Relaxed structures: amorphous Al82La18 oxide

A learned potential made each cell by melting and quenching, and DFT then relaxed it at 0 K.

A cell of the glass, with its volume free (Al33La7O60), relaxed in r2SCAN+rVV10:
100
Lattice="10.7522 0 0 0 10.7522 0 0 0 10.7522" pbc="T T T"
Al 7.89 8.501 0.136
Al 2.772 8.281 0.157
O 2.819 4.157 0.315
O 6.096 7.535 0.326
Al 6.355 0.781 0.438
O 7.665 5.445 0.53
O 10.527 5.827 0.495
Al 9.624 1.888 0.849
O 6.897 9.869 0.779
Al 9.205 4.774 0.974
O 3.84 9.471 0.97
O 2.272 6.992 1.241
Al 5.467 8.877 1.188
Al 2.033 2.97 1.414
O 2.585 1.379 1.467
Al 3.013 5.452 1.591
Al 3.939 0.386 1.748
O 0.308 2.79 1.721
O 8.519 7.981 1.744
O 0.269 9.883 1.685
O 5.604 0.931 2.038
La 0.04 7.578 2.25
O 8.901 1.286 2.37
O 4.474 5.675 2.47
La 6.729 6.265 2.616
O 2.144 4.247 2.682
O 9.276 4.492 2.675
O 5.676 8.532 2.872
Al 0.299 4.077 3.13
La 7.819 10.125 3.202
O 3.552 10.486 3.364
La 1.002 0.426 3.571
O 0.494 5.718 3.791
Al 4.282 8.971 3.874
O 6.556 4.358 4.009
La 8.3 2.838 4.177
O 3.108 7.783 4.289
O 0.025 2.956 4.519
O 9.666 9.96 4.54
O 2.536 1.981 4.663
La 3.615 5.326 4.729
O 8.873 7.139 4.846
O 7.24 0.93 5.067
Al 10.371 6.269 5.173
O 6.093 6.743 5.25
La 4.479 1.033 5.347
O 0.437 7.851 5.29
O 5.178 9.501 5.293
O 1.927 10.099 5.485
Al 6.632 5.096 5.612
Al 1.349 2.718 5.722
Al 2.085 8.287 5.682
Al 9.547 8.609 5.672
O 8.131 4.413 6.166
Al 6.038 8.248 6.178
O 2.213 4.101 6.279
O 5.262 4.398 6.449
O 2.569 6.64 6.457
O 7.561 9.189 6.545
O 10.646 5.249 6.593
Al 7.362 0.282 6.704
O 0.77 1.537 6.909
Al 1.863 10.729 7.159
Al 1.586 5.377 7.345
Al 9.339 4.354 7.382
O 3.392 0.728 7.512
O 5.987 1.027 7.463
O 9.903 8.426 7.452
O 2.28 8.768 7.52
O 5.046 7.894 7.567
O 8.727 0.236 7.877
Al 3.382 7.316 7.977
O 9.385 2.708 8.092
Al 10.323 1.118 8.247
Al 5.196 4.446 8.195
Al 8.603 9.222 8.334
O 3.485 5.446 8.426
Al 0.721 8.535 8.443
O 0.576 10.37 8.368
Al 4.649 1.311 8.591
O 0.987 6.749 8.611
O 4.176 3.056 8.796
O 9.119 5.391 8.841
O 1.121 4.287 8.872
O 6.041 5.903 8.883
O 6.882 3.664 8.951
O 7.283 8.37 9.144
Al 2.827 4.077 9.321
Al 5.654 7.581 9.276
Al 8.18 2.61 9.415
Al 0.051 5.588 9.546
Al 7.472 5.232 9.577
O 3.858 7.74 9.668
O 9.382 9.184 10.061
O 4.956 0.745 10.187
O 10.476 1.036 10.245
O 1.287 8.859 10.198
O 7.829 1.4 10.578
O 9.213 3.388 10.694
Al 0.077 10.085 10.668

A cell of the glass, with its volume free (Al33La7O60), relaxed in r2SCAN+rVV10:
100
Lattice="10.4944 0 0 0 10.4944 0 0 0 10.4944" pbc="T T T"
O 10.084 8.377 0.217
O 1.448 3.149 0.327
Al 3.573 7.319 0.36
Al 8.464 9.107 0.364
O 2.015 10.345 0.476
O 0.97 5.639 0.568
La 7.266 3.928 0.748
O 7.255 7.844 0.732
Al 3.731 10.326 0.691
Al 2.612 4.512 0.921
O 6.844 1.626 1.167
O 4.25 8.738 1.21
Al 0.151 7.041 1.276
O 9.565 3.539 1.41
La 0.309 1.372 1.491
O 3.933 3.584 1.64
O 8.795 10.316 1.554
O 6.148 5.755 1.86
O 3.287 6.21 1.856
O 9.155 6.214 1.93
O 4.188 0.599 2.183
Al 7.501 6.822 2.164
Al 7.473 0.563 2.407
Al 4.335 2.269 2.666
O 0.875 7.489 2.819
Al 4.775 5.995 2.943
Al 9.71 4.695 3.004
O 6.434 9.762 3.007
Al 4.57 9.411 3.07
O 0.826 4.022 3.376
O 2.66 9.297 3.407
Al 2.611 7.521 3.467
O 5.803 2.407 3.616
O 8.056 4.187 3.562
O 4.509 7.644 3.581
O 0.978 1.134 3.7
O 8.344 1.355 3.734
O 7.229 7.254 3.815
O 3.145 2.1 4.026
O 9.166 9.053 4.015
Al 7.4 2.729 4.203
Al 10.215 7.653 4.207
Al 7.436 8.932 4.205
Al 2.597 0.298 4.299
O 4.958 5.047 4.449
O 9.74 5.941 4.416
Al 1.531 2.864 4.471
O 2.515 6.341 4.785
O 4.443 10.373 4.803
La 9.9 0.477 5.339
La 7.247 5.615 5.49
Al 3.669 5.35 5.649
O 0.555 8.119 5.679
La 4.724 2.369 5.784
O 0.358 2.797 5.831
O 2.695 3.86 5.85
O 7.035 9.564 5.778
O 1.842 0.349 5.928
O 7.097 2.923 5.951
La 0.691 5.354 6.138
Al 5.213 9.594 6.259
O 8.693 7.166 6.53
O 5.833 7.898 6.95
O 3.682 8.857 6.967
O 4.778 5.477 7.125
Al 10.271 8.149 7.237
Al 7.546 8.363 7.185
O 5.3 0.608 7.271
O 8.508 4.606 7.334
Al 2.314 9.831 7.253
O 9.022 9.441 7.481
O 9.181 1.669 7.552
Al 7.942 2.941 7.55
O 2.569 6.471 7.589
Al 4.222 7.297 7.656
La 1.19 2.35 8.054
O 0.993 9.148 8.131
O 4.205 2.992 8.346
O 10.469 6.729 8.302
O 2.733 0.641 8.379
Al 8.849 5.961 8.447
Al 9.053 0.285 8.608
Al 4.32 1.257 8.56
O 0.83 4.462 8.7
Al 4.546 4.678 8.774
O 7.68 7.319 8.756
O 7.093 2.409 9.041
Al 1.64 6.148 9.094
O 4.731 7.459 9.433
O 6.047 5.186 9.605
O 7.691 10.184 9.604
O 10.402 0.444 9.675
O 8.94 4.97 9.899
O 3.235 5.299 9.88
Al 6.373 6.937 9.856
Al 1.009 9.319 9.925
O 4.914 0.585 10.043
Al 6.626 1.033 10.044
O 2.014 7.725 10.115
Al 10.491 4.269 10.476

A cell of the glass, with its volume free (Al33La7O60), relaxed in r2SCAN+rVV10:
100
Lattice="10.5505 0 0 0 10.5505 0 0 0 10.5505" pbc="T T T"
Al 9.324 5.556 0.011
O 3.408 1.454 0.128
O 9.091 0.734 0.197
La 7.562 9.361 0.328
La 5.334 3.099 0.414
O 9.703 3.674 0.415
Al 4.38 0.027 0.614
O 0.41 5.925 0.767
O 5.989 0.575 1.086
O 2.95 5.637 1.089
O 5.933 7.179 1.089
O 1.262 0.471 1.322
O 8.06 5.295 1.265
Al 10.464 7.693 1.334
Al 10.087 0.493 1.578
La 1.441 3.983 1.783
Al 8.664 3.6 1.873
O 9.543 9.395 1.881
O 4.065 9.477 1.918
O 7.186 2.752 1.965
Al 6.714 5.981 2.19
O 5.387 4.793 2.286
O 1.364 8.097 2.28
Al 3.935 5.801 2.503
Al 6.261 1.435 2.638
O 9.759 1.91 2.562
O 7.119 8.866 2.694
O 4.63 2.121 2.768
Al 5.357 8.627 2.818
O 9.559 7.205 2.973
O 9.67 4.26 3.307
O 3.124 4.502 3.393
O 4.601 7.133 3.386
Al 8.747 8.878 3.476
La 2.504 10.056 3.484
O 7.415 6.038 3.839
Al 4.603 3.506 3.861
Al 0.713 7.719 3.874
Al 10.066 2.657 4.093
O 6.934 1.038 4.165
Al 9.252 5.825 4.159
O 5.064 9.605 4.324
O 10.369 9.19 4.412
O 1.164 2.468 4.543
O 6.306 3.68 4.621
O 0.298 6.321 4.906
O 2.15 8.078 4.876
O 8.125 9.371 5.157
Al 6.511 10.195 5.27
O 8.95 2.349 5.398
O 3.962 2.951 5.434
Al 6.915 5.174 5.361
Al 7.126 2.366 5.479
Al 2.43 2.185 5.718
O 8.637 5.328 5.831
La 4.349 7.634 5.777
O 2.626 0.417 5.857
Al 9.683 9.404 6.136
Al 1.288 6.907 6.316
O 5.682 5.829 6.355
O 6.553 1.085 6.55
O 0.055 0.382 6.59
O 2.748 6.02 6.662
O 5.963 9.166 6.692
Al 9.834 1.925 6.87
O 0.601 8.536 6.962
O 7.16 3.524 7.148
Al 1.635 10.016 7.064
Al 9.536 5.062 7.312
O 10.483 3.552 7.365
O 3.119 8.907 7.38
O 2.412 2.569 7.452
La 4.155 4.402 7.45
O 0.113 6.317 7.667
O 8.884 8.774 7.747
La 4.428 0.436 7.763
Al 7.12 9.013 7.969
O 8.852 1.634 8.223
Al 7.035 1.712 8.277
Al 1.292 3.352 8.513
O 5.285 2.362 8.64
Al 10.303 7.835 8.595
Al 7.172 4.307 8.73
O 8.676 5.205 8.884
O 1.856 10.351 8.867
O 6.823 10.541 8.873
O 6.641 7.831 9.136
Al 2.936 8.611 9.111
O 2.093 4.616 9.36
O 5.775 5.11 9.448
O 3.753 6.994 9.494
O 1.383 7.773 9.569
O 0.665 2.175 9.661
O 7.486 2.879 9.752
O 4.265 9.595 9.753
Al 9.277 2.226 9.872
Al 5.473 6.831 9.937
Al 2.188 6.211 10.14
Al 1.769 0.908 10.23
O 9.434 7.532 10.302

A cell of the glass, with its volume free (Al33La7O60), relaxed in r2SCAN+rVV10:
100
Lattice="10.5798 0 0 0 10.5798 0 0 0 10.5798" pbc="T T T"
Al 5.708 1.907 0.053
O 4.941 3.481 0.125
Al 6.881 9.011 0.064
O 5.144 8.964 0.238
O 7.508 1.837 0.441
O 1.701 3.447 0.393
O 1.687 0.003 0.601
La 1.028 7.467 0.705
La 9.946 3.605 0.823
O 10.013 9.22 0.752
O 7.566 4.732 1.144
Al 7.467 6.45 1.151
O 5.503 0.859 1.463
O 7.403 9.475 1.675
Al 4.702 8.306 1.795
Al 7.332 0.697 1.968
La 3.41 3.94 1.965
O 6.08 7.144 2.01
O 3.073 7.769 1.953
Al 1.674 0.89 2.088
O 8.617 7.289 2.223
Al 9.16 9.212 2.312
O 9.076 0.457 2.564
O 3.21 1.603 2.577
O 0.527 2.17 2.553
Al 7.011 3.861 2.58
O 1.791 5.544 2.816
O 5.478 3.1 2.889
O 8.48 3.019 3.097
Al 5.005 1.344 3.151
O 10.025 5.138 3.282
Al 6.717 8.224 3.339
O 0.038 8.29 3.287
O 5.141 9.077 3.348
Al 2.921 6.758 3.373
O 4.341 5.82 3.547
Al 9.719 1.833 3.643
Al 9.628 6.809 3.578
O 1.635 0.003 3.686
O 6.72 0.879 3.651
O 7.169 5.041 3.882
Al 1.005 4.492 4.147
O 8.145 8.99 4.106
O 2.506 3.366 4.349
Al 1.162 9.071 4.413
Al 2.538 1.511 4.455
Al 8.768 4.373 4.553
Al 5.695 5.65 4.616
O 2.499 7.879 4.655
Al 7.808 0.04 4.756
O 4.252 1.048 4.795
O 10.331 3.379 4.889
O 6.398 7.318 5
O 9.238 0.957 5.128
O 9.094 6.399 5.201
O 1.834 5.4 5.582
Al 3.263 4.22 5.781
O 4.961 4.674 5.837
La 4.562 9.091 5.785
O 1.528 1.361 5.95
Al 7.92 7.389 6.031
O 7.98 3.701 6.074
O 0.724 8.638 6.059
O 6.683 10.385 6.11
Al 1.722 7.048 6.31
La 5.806 2.133 6.676
O 3.555 2.896 6.923
La 10.064 2.279 7.005
O 3.27 7.212 7.135
O 8.643 8.704 7.074
Al 2.686 1.408 7.23
O 3.625 10.517 7.258
O 7.372 6.315 7.375
Al 10.373 8.527 7.548
Al 7.649 4.576 7.555
O 0.358 6.794 7.691
Al 7.383 9.927 7.72
O 8.012 1.178 7.842
O 6.047 8.69 7.976
O 0.889 3.955 8.138
O 6.259 3.828 8.291
O 9.016 4.354 8.561
Al 10.483 5.326 8.625
Al 6.508 7.157 8.655
Al 3.435 6.571 8.751
O 0.379 9.588 8.76
O 2.22 1.657 8.88
O 3.237 4.771 9.009
O 5.374 1.137 9.119
O 5.152 6.227 9.189
Al 2.087 3.38 9.268
Al 4.98 4.452 9.264
O 7.762 9.995 9.528
La 3.525 10.108 9.537
Al 8.251 1.107 9.583
O 2.67 7.726 9.767
O 9.928 1.403 9.968
O 7.408 7.354 10.187
Al 0.161 10.435 10.259
O 10.544 5.675 10.353

A cell of the glass, with its volume free (Al33La7O60), relaxed in r2SCAN+rVV10:
100
Lattice="10.5737 0 0 0 10.5737 0 0 0 10.5737" pbc="T T T"
O 9.163 6.795 0.208
Al 4.621 0.053 0.375
O 8.049 2.304 0.424
Al 9.711 3.095 0.467
O 6.399 0.333 0.686
La 8.985 0.078 0.823
O 2.224 2.776 0.761
Al 4.019 2.52 1.016
O 4.816 9.015 1.14
O 4.316 4.336 1.173
Al 3.663 7.73 1.219
Al 6.604 8.968 1.151
O 7.484 4.829 1.509
O 2.053 8.529 1.48
Al 8.22 6.37 1.647
O 10.245 1.817 1.747
O 10.235 4.253 1.738
La 1.942 5.02 1.73
O 3.86 0.879 1.822
Al 7.304 3.18 1.784
O 6.65 7.293 1.835
O 5.68 2.612 2.054
O 7.632 9.617 2.601
La 1.649 0.98 2.664
O 3.838 6.774 2.683
Al 4.908 3.967 2.989
O 10.403 9.342 2.973
Al 1.276 8.311 3.127
O 8.082 2.486 3.202
Al 9.787 3.182 3.177
Al 5.568 6.861 3.152
O 8.951 6.967 3.208
O 3.205 3.592 3.373
O 1.048 6.597 3.395
Al 8.828 8.706 3.581
La 6.077 0.758 3.729
O 5.768 5.254 3.779
O 0.682 2.702 4.076
O 9.265 4.516 4.306
Al 10.179 6.021 4.322
O 5.278 2.811 4.539
O 5.461 7.957 4.491
O 2.346 8.756 4.501
O 3.229 0.906 4.622
Al 3.568 2.6 4.823
O 8.192 8.934 5.247
La 3.194 6.545 5.308
La 7.242 3.973 5.407
O 0.662 0.103 5.481
O 0.91 5.172 5.513
Al 2.325 10.235 5.54
O 7.405 1.615 5.741
Al 0.922 3.411 5.684
O 9.973 7.022 5.815
Al 6.42 8.584 5.778
O 2.709 3.399 6.118
O 5.858 10.161 6.218
La 9.405 0.457 6.59
O 5.008 4.922 6.725
O 7.069 7.142 6.713
O 10.329 2.649 6.755
Al 8.753 7.796 6.801
Al 6.324 1.076 7.041
Al 0.433 6.109 7.016
O 3.004 10.208 7.177
O 4.823 2.032 7.322
O 4.54 7.658 7.322
O 2.066 6.662 7.4
Al 3.799 3.601 7.572
Al 5.689 6.348 7.554
O 8.091 4.025 7.65
O 8.818 9.167 7.887
Al 9.775 3.481 8.205
O 0.322 4.811 8.19
Al 3.652 8.894 8.178
Al 3.772 0.959 8.335
O 9.631 6.907 8.304
O 7.199 1.173 8.539
O 2.579 2.237 8.479
O 3.596 4.774 8.914
Al 7.428 4.563 9.196
O 6.27 5.931 9.167
Al 2.592 6.363 9.158
O 4.442 10.085 9.202
O 2.466 8.263 9.323
Al 9.024 8.223 9.492
O 10.471 2.34 9.571
Al 10.185 5.808 9.665
Al 1.605 1.941 9.891
O 6.142 3.603 9.877
O 9.095 4.37 9.853
Al 6.499 1.798 10.014
O 4.609 1.71 10.099
Al 4.905 5.041 10.171
O 10.348 9.172 10.185
O 1.246 5.998 10.28
O 7.686 8.882 10.388
Al 1.466 9.177 10.43
O 1.839 0.3 10.481
O 3.897 6.566 10.509
